Relaxed structures: InTi on amorphous ZrO2

The learned potential PET-MAD made the oxide and the electrode by melting and quenching. DFT then relaxed the atoms toward forces of 0.1 eV/Å.

A periodic stack of oxide and electrode (In28O84Ti28Zr42), relaxed in r2SCAN:
182
Lattice="10.5 0 0 0 10.5 0 0 0 26.0527" pbc="T T T"
Zr 6.288 8.285 0.156
Zr 7.542 1.647 0.357
Zr 3.688 10.373 0.443
Zr 3.403 3.217 0.513
O 0.158 5.268 0.639
O 6.709 10.326 0.831
O 7.004 3.631 0.953
O 5.511 6.491 1.045
Zr 9.553 6.774 1.148
O 1.506 2.727 1.192
O 9.403 2.632 1.312
O 4.563 8.788 1.395
O 1.863 10.42 1.521
O 4.302 1.585 1.723
O 1.916 7.529 1.748
O 7.751 8.125 1.675
O 3.589 4.762 1.866
O 9.978 10.415 1.952
Zr 3.796 7.105 2.244
O 7.405 1.492 2.529
O 8.491 5.521 2.497
Zr 8.018 9.879 2.564
Zr 0.515 1.807 2.693
Zr 7.927 3.549 2.84
Zr 1.164 8.934 3.013
O 9.958 7.676 3.114
Zr 5.368 1.241 3.537
O 5.866 3.295 3.719
O 3.094 8.598 3.725
O 6.252 9.92 3.69
O 2.034 2.866 3.845
O 9.682 2.88 3.898
Zr 3.528 4.354 3.868
O 4.74 6.202 3.954
O 1.013 0.306 4.137
O 2.167 5.702 4.324
Zr 8.635 6.515 4.282
O 8.775 9.975 4.523
O 7.866 4.548 4.742
O 3.771 0.66 4.755
O 7.226 7.613 5.19
O 0.993 8.449 5.441
O 6.369 1.335 5.472
O 4.032 3.318 5.563
O 9.968 5.831 5.589
Zr 3.179 9.304 5.616
Zr 2.414 1.995 5.687
Zr 5.312 6.901 5.738
Zr 6.984 9.92 5.684
Zr 9.731 3.634 5.843
Zr 6.343 3.469 5.874
Zr 1.457 6.384 6.006
Zr 10.388 10.265 5.95
O 5.165 9.018 6.113
O 0.261 1.8 6.195
O 3.322 7.283 6.276
O 1.289 4.227 6.553
O 5.795 5.252 6.609
O 2.016 0.111 6.724
O 8.136 3.108 6.789
O 8.565 10.028 7.02
Ti 1.292 1.01 8.386
Ti 1.584 3.903 8.388
In 3.94 2.194 8.696
Ti 8.608 10.348 8.871
In 6.779 2.25 9.165
In 1.797 6.716 9.21
In 9.714 2.269 9.619
In 5.978 9.329 9.578
In 8.449 7.548 9.832
In 0.438 9.198 9.859
In 9.865 4.987 10.021
In 6.868 5.109 10.217
In 3.154 10.296 10.29
In 3.924 4.616 10.45
In 4.104 7.452 10.9
In 1.736 2.571 11.037
In 5.008 1.991 11.589
In 7.436 0.06 11.799
In 1.399 5.618 11.955
Ti 10.345 0.626 12.123
Ti 8.188 2.927 12.106
Ti 6.618 7.66 12.149
Ti 1.826 8.659 12.48
Ti 8.67 5.562 12.611
In 9.478 8.286 12.555
Ti 4.746 9.639 12.71
Ti 5.944 4.571 12.825
Ti 0.093 3.502 13.509
Ti 3.079 3.603 13.527
In 2.404 0.782 13.579
Ti 3.772 6.416 13.83
Ti 5.912 1.698 14.218
In 8.823 1.391 14.459
Ti 0.929 6.683 14.469
Ti 7.517 9.398 14.489
In 6.711 6.613 14.697
Ti 0.249 9.561 14.699
Ti 7.824 3.957 14.775
Ti 2.913 8.797 14.912
Ti 5.04 4.262 15.211
Ti 5.322 9.05 15.34
Ti 0.674 2.075 15.816
Ti 2.576 4.787 15.963
In 3.558 1.847 16.095
In 9.264 7.534 16.175
In 10.211 4.645 16.506
In 6.257 0.697 16.959
In 4.604 6.623 16.964
In 9.234 0.115 17.053
Ti 1.897 7.411 17.111
In 1.625 10.318 17.137
In 7.384 5.522 17.549
Ti 5.42 3.408 17.629
Ti 8.148 2.743 17.683
Ti 7.018 8.506 17.651
Ti 4.098 9.358 17.793
O 1.448 6.942 18.907
O 4.758 3.543 19.401
O 8.21 2.359 19.597
O 9.24 6.409 19.581
O 7.413 8.824 19.55
O 1.646 3.614 19.651
Zr 0.364 5.353 19.652
O 3.997 9.352 19.658
Zr 7.617 0.334 20.071
Zr 2.985 7.562 20.094
O 9.771 0.311 20.214
Zr 0.18 2.243 20.3
Zr 6.597 3.516 20.412
O 1.891 1.003 20.591
O 5.726 1.041 20.577
Zr 3.315 4.31 20.709
O 4.303 6.174 20.688
Zr 8.139 7.307 20.91
Zr 3.795 0.337 21.142
O 9.885 4.046 21.058
O 7.175 5.325 21.162
O 1.779 5.798 21.207
O 1.973 8.638 21.464
Zr 0.449 10.012 21.704
O 9.588 8.445 21.765
O 5.023 4.044 21.975
O 6.461 7.829 22.097
O 7.742 0.005 22.199
O 10.444 1.661 22.321
O 7.495 2.723 22.256
O 4.386 9.306 22.343
O 2.371 3.607 22.403
O 4.21 1.656 22.746
Zr 5.545 6.123 22.679
Zr 8.719 4.388 22.839
O 8.754 6.401 22.818
O 2.174 0.056 22.945
O 3.518 6.575 23.308
Zr 6.222 9.583 23.289
Zr 1.768 5.414 23.359
Zr 5.714 2.789 23.528
Zr 8.873 1.132 23.623
Zr 2.226 1.96 23.644
Zr 2.804 8.588 23.569
O 1.046 7.334 23.743
O 10.183 9.891 23.714
O 6.782 4.7 23.757
O 10.467 4.639 23.885
Zr 9.477 7.92 23.939
O 6.704 1.195 24.401
O 7.597 8.784 24.505
O 8.748 2.978 24.636
O 5.746 6.86 24.592
O 0.664 1.586 24.932
O 4.882 9.446 24.921
O 2.168 3.937 24.986
O 4.977 3.722 25.23
O 3.395 1.522 25.291
O 2.226 9.418 25.311
O 8.96 0.517 25.601
O 8.178 6.334 25.745
Zr 0.076 3.527 25.781
Zr 6.455 5.239 25.798
O 10.11 8.335 25.931
Zr 0.363 10.232 25.977

A periodic stack of oxide and electrode (In28O84Ti28Zr42), relaxed in r2SCAN:
182
Lattice="10.5 0 0 0 10.5 0 0 0 26.0604" pbc="T T T"
Zr 3.391 8.581 0.045
Zr 7.875 2.436 0.1
O 0.592 0.935 0.481
O 4.265 6.454 0.608
O 5.946 1.704 0.723
Zr 2.099 2.293 0.725
O 6.534 4.473 0.811
O 8.362 0.667 0.95
O 7.976 6.77 1.087
O 6.51 9.021 1.158
O 2.033 7.205 1.259
Zr 4.954 3.541 1.669
O 2.377 4.155 1.668
O 9.354 9.039 1.726
Zr 8.774 5.025 1.765
Zr 5.275 0.086 2.05
O 3.452 1.33 1.956
O 8.576 2.926 2.115
O 3.939 8.917 2.146
Zr 9.884 0.673 2.277
O 0.122 5.456 2.352
Zr 0.56 7.91 2.581
O 0.929 2.071 2.715
Zr 3.84 6.906 2.82
Zr 7.564 8.137 2.786
O 5.892 7.035 2.876
O 0.942 9.91 2.963
O 5.819 2.343 3.122
O 4.567 4.881 3.102
O 6.773 10.012 3.383
O 7.715 5.07 3.529
Zr 1.088 4.021 3.687
Zr 2.326 0.798 3.765
O 9.513 7.443 3.757
O 2.038 7.541 3.928
O 8.955 0.929 4.094
Zr 7.956 2.987 4.176
O 4.249 0.438 4.393
O 2.793 2.715 4.362
O 9.818 3.601 4.551
Zr 6.148 5.946 4.723
O 7.292 7.981 4.85
Zr 4.777 2.599 4.899
O 4.283 6.699 4.899
O 1.845 5.075 5.108
O 6.121 4.033 5.279
Zr 7.542 10.238 5.262
O 6.831 1.689 5.454
O 1.833 0.211 5.694
Zr 2.401 6.847 5.849
Zr 9.049 7.183 5.805
O 9.13 9.2 6.263
O 7.496 6.036 6.437
Zr 3.872 10.21 6.443
O 5.95 9.984 6.559
O 0.469 7.111 6.652
O 4.489 1.865 6.804
O 3.274 8.414 6.752
Zr 0.089 0.147 6.877
O 8.409 0.714 7.32
Ti 6.415 1.23 7.463
Ti 7.584 6.272 8.307
Ti 8.383 9.266 8.33
Ti 10.382 7.106 8.511
Ti 4.094 2.474 8.661
In 6.75 3.608 8.866
In 1.18 2.139 9.024
Ti 8.894 1.487 9.085
In 4.669 5.593 9.073
In 3.158 10.326 9.336
In 9.704 4.452 9.611
Ti 0.225 9.875 9.686
In 2.373 7.594 9.884
In 5.886 8.276 9.913
Ti 2.288 4.575 10.095
Ti 5.715 0.847 10.177
In 8.764 7.641 10.712
Ti 8.499 10.39 11.253
In 7.529 2.784 11.422
Ti 4.699 3.587 11.472
Ti 10.295 2.086 11.639
Ti 0.629 6.24 11.62
Ti 2.856 1.481 11.652
Ti 3.836 9.222 11.924
Ti 3.67 6.236 12.043
In 6.598 6.054 12.3
In 0.874 9.964 12.425
Ti 5.342 1.081 12.786
In 1.911 4.018 12.758
Ti 6.738 9.019 12.777
In 9.232 4.55 13.305
Ti 9.196 7.405 13.473
In 8.053 1.19 13.671
In 1.682 7.653 13.916
Ti 6.458 3.576 14.009
Ti 3.818 2.613 14.327
Ti 3.238 0.001 14.392
In 4.671 7.998 14.447
In 0.864 1.853 14.495
Ti 9.604 9.759 14.626
In 3.892 5.304 14.896
Ti 0.792 4.936 15.455
Ti 5.977 1.047 15.59
In 7.314 8.274 15.677
Ti 8.674 2.833 15.81
In 8.051 5.492 16.166
In 10.195 7.506 16.32
In 1.244 9.96 16.617
In 5.729 3.603 16.745
In 3.238 1.567 16.93
In 8.726 0.292 17.033
In 2.47 7.139 16.985
In 4.68 9.321 17.11
Ti 5.371 6.463 17.291
In 0.513 2.853 17.419
Ti 2.994 4.429 17.494
Zr 6.421 1.274 18.889
O 8.025 0.001 19.115
O 7.655 2.806 19.166
O 5.591 6.435 19.157
O 2.932 4.546 19.405
Zr 4.978 4.535 19.822
O 4.981 2.476 19.906
Zr 5.568 8.287 20.134
O 0.362 9.969 20.121
O 0.208 2.929 20.237
O 1.365 6.807 20.164
O 5.493 10.349 20.237
O 7.69 7.995 20.262
Zr 1.143 4.885 20.507
O 9.529 5.216 20.547
Zr 8.934 9.674 20.707
Zr 8.67 3.25 20.759
O 2.749 0.031 20.969
O 3.781 7.928 21.033
O 6.989 4.828 21.131
Zr 1.716 8.586 21.051
Zr 0.983 1.229 21.268
Zr 4.32 1.212 21.446
O 9.258 1.195 21.499
O 2.638 2.518 21.519
Zr 8.332 6.507 21.504
O 9.905 7.987 21.722
O 6.749 2.169 21.811
O 4.451 4.982 21.813
O 5.997 7.514 22.152
O 7.678 9.822 22.386
O 1.09 4.625 22.538
O 0.852 9.902 22.719
Zr 3.962 6.694 22.824
O 2.021 7.469 22.818
O 8.585 3.623 22.89
Zr 6.167 3.946 22.866
O 4.862 0.143 23.179
Zr 7.949 1.254 23.178
O 0.785 2.031 23.168
O 4.477 2.698 23.206
O 9.195 6.262 23.389
Zr 2.491 3.299 23.474
Zr 6.126 9.043 23.54
Zr 0.216 7.814 23.735
Zr 10.018 4.508 24.107
O 3.152 5.287 24.228
O 6.07 5.457 24.186
O 6.687 2.591 24.445
O 4.508 7.903 24.44
Zr 0.706 0.427 24.52
O 9.233 1.629 24.711
O 9.729 9.287 24.74
O 6.964 0.073 24.757
O 2.619 1.425 24.814
Zr 4.871 1.434 24.95
O 7.189 7.908 24.858
O 0.594 6.242 25.076
O 1.777 9.091 25.158
O 1.252 3.712 25.268
O 3.95 3.154 25.948
O 8.994 4.224 25.859
Zr 6.224 6.378 25.918
Zr 2.226 5.444 26.036
Zr 8.154 9.359 26.018
O 4.447 10.258 26.056

A periodic stack of oxide and electrode (In28O84Ti28Zr42), relaxed in r2SCAN:
182
Lattice="10.5 0 0 0 10.5 0 0 0 25.7739" pbc="T T T"
O 2.777 0.106 0.397
Zr 7.139 5.569 0.449
Zr 8.96 8.895 0.366
O 8.816 2.334 0.522
Zr 3.85 7.121 0.456
O 1.377 2.462 0.6
O 5.04 8.826 0.565
Zr 6.621 2.261 0.928
O 0.134 10.249 0.948
O 2.036 7.946 0.97
O 1.016 4.952 1.187
O 7.493 7.705 1.259
O 5.388 6.145 1.387
O 5.533 0.669 1.611
O 10.023 7.736 1.702
O 3.52 3.636 1.766
O 8.756 5.388 1.786
O 8.109 10.104 1.75
O 6.583 4.117 1.964
Zr 1.983 9.655 2.072
Zr 6.161 9.321 2.242
Zr 9.579 1.119 2.258
Zr 1.136 6.498 2.413
O 3.285 6.584 2.588
Zr 1.842 2.968 2.715
O 10.161 3.092 2.773
O 7.674 2.01 2.86
Zr 4.704 4.866 2.915
O 1.089 0.88 2.953
Zr 8.5 7.159 3.123
O 3.841 9.506 3.147
Zr 8.328 3.98 3.219
O 6.53 7.9 3.665
O 1.477 8.427 3.723
O 1.951 4.614 3.802
O 10.36 6.324 3.99
O 5.376 3.38 4.12
O 6.259 10.43 4.135
O 9.401 0.775 4.304
O 2.918 1.847 4.277
O 7.806 5.632 4.327
Zr 3.509 7.55 4.486
Zr 4.19 0.331 4.823
O 4.489 5.772 4.755
O 8.823 8.368 4.752
Zr 7.527 1.413 4.896
Zr 0.882 0.941 5.175
O 8.205 3.317 5.225
O 4.742 8.745 5.535
Zr 0.129 7.864 5.619
Zr 6.831 8.698 5.614
O 2.033 6.864 5.684
O 0.647 2.842 5.786
Zr 1.204 4.87 5.78
O 2.536 10.296 5.892
O 5.476 1.593 6.04
Zr 4.79 3.726 5.991
O 0.069 9.819 6.29
Zr 8.019 5.12 6.392
O 7.662 10.479 6.406
O 10.034 5.953 6.529
O 2.969 4.26 6.696
O 7.355 7.145 6.832
O 6.205 4.65 6.881
Ti 6.239 0.829 7.692
Ti 0.476 2.547 7.743
Ti 1.619 10.167 7.69
Ti 9.28 10.479 7.722
In 2.166 7.314 8.202
Ti 10.349 5.446 8.527
Ti 2.465 4.455 8.564
In 4.848 9.072 8.582
Ti 7.47 7.654 8.668
In 8.518 2.564 9.003
In 5.357 2.942 9.318
In 2.525 1.735 9.535
Ti 10.15 8.351 9.541
In 7.756 5.127 10.014
In 4.953 6.104 9.995
In 7.527 10.419 10.049
Ti 0.003 0.368 10.178
In 2.519 9.384 10.376
Ti 0.578 3.558 10.587
In 2.087 6.106 10.999
Ti 4.746 0.863 11.317
Ti 3.536 3.556 11.412
In 9.872 6.165 11.697
In 5.955 8.548 11.67
Ti 6.333 3.32 12.07
Ti 8.756 8.943 12.064
In 9.384 1.907 12.23
Ti 2.028 0.883 12.365
Ti 0.743 8.634 12.447
Ti 3.438 8.02 12.722
Ti 6.95 0.644 13.024
In 7.285 6.116 13.003
In 1.412 3.461 13.411
In 4.498 5.211 13.512
Ti 4.257 2.245 13.732
Ti 4.425 10.126 13.908
Ti 1.706 6.235 14.037
Ti 9.747 10.319 14.242
Ti 9.686 7.532 14.498
In 8.139 2.681 14.744
Ti 1.679 8.855 14.839
In 7.078 8.93 14.844
In 2.069 1.1 15.191
In 10.035 4.875 15.326
In 4.145 7.447 15.457
Ti 5.979 1.025 15.658
In 5.838 3.974 15.933
In 2.665 4.588 16.154
In 7.483 6.236 16.21
In 10.445 2.486 16.798
In 8.297 0.448 17.08
Ti 3.686 9.676 17.088
In 9.532 8.328 17.161
In 3.849 2.211 17.288
Ti 1.739 7.448 17.274
Ti 0.99 10.312 17.419
O 4.491 9.541 18.856
O 0.881 4.05 19.149
O 1.039 0.542 19.172
O 7.781 5.032 19.2
O 1.856 6.939 19.152
O 5.964 7.457 19.445
O 4.213 5.559 19.598
Zr 3.786 7.63 19.59
Zr 3.061 0.509 19.742
Zr 2.765 4.069 19.721
O 7.659 0.188 19.808
Zr 9.546 4.323 19.86
Zr 9.757 0.683 20.178
O 8.664 2.498 20.159
Zr 6.201 9.382 20.202
Zr 6.247 5.576 20.28
O 2.729 2.298 20.718
O 9.916 6.191 20.652
Zr 0.679 7.702 20.743
O 2.42 9.264 20.683
O 5.234 0.66 20.778
O 9.923 9.277 20.934
Zr 6.855 1.896 21.02
O 5.839 3.67 20.988
O 4.716 8.472 21.463
O 2.279 4.614 21.632
O 0.353 1.359 21.671
O 7.236 8.504 21.834
O 10.072 3.994 21.922
O 7.534 5.582 22.111
O 2.197 7.205 22.063
O 8.221 0.574 22.29
O 5.027 6.039 22.279
Zr 1.338 2.871 22.443
Zr 3.083 9 22.692
Zr 9.404 5.663 22.784
O 10.155 7.522 22.849
Zr 8.924 9.165 22.795
O 7.22 2.746 22.875
Zr 3.102 5.677 23.213
Zr 6.068 4.402 23.274
Zr 5.908 7.84 23.284
O 4.159 3.909 23.568
O 4.861 9.743 23.681
O 1.576 9.79 23.66
O 2.416 1.896 23.963
Zr 8.365 1.6 24.081
O 1.339 4.395 24.147
O 3.776 7.545 24.076
O 10.315 2.316 24.206
O 7.797 8.356 24.372
O 6.179 6.21 24.525
O 9.511 10.286 24.495
O 9.069 5.215 24.771
Zr 1.037 0.667 24.949
O 6.849 0.837 25.138
O 6.788 3.799 25.2
Zr 4.716 0.219 25.447
Zr 3.096 3.38 25.392
O 3.299 5.432 25.356
O 4.717 2.246 25.627
Zr 10.367 3.923 25.695
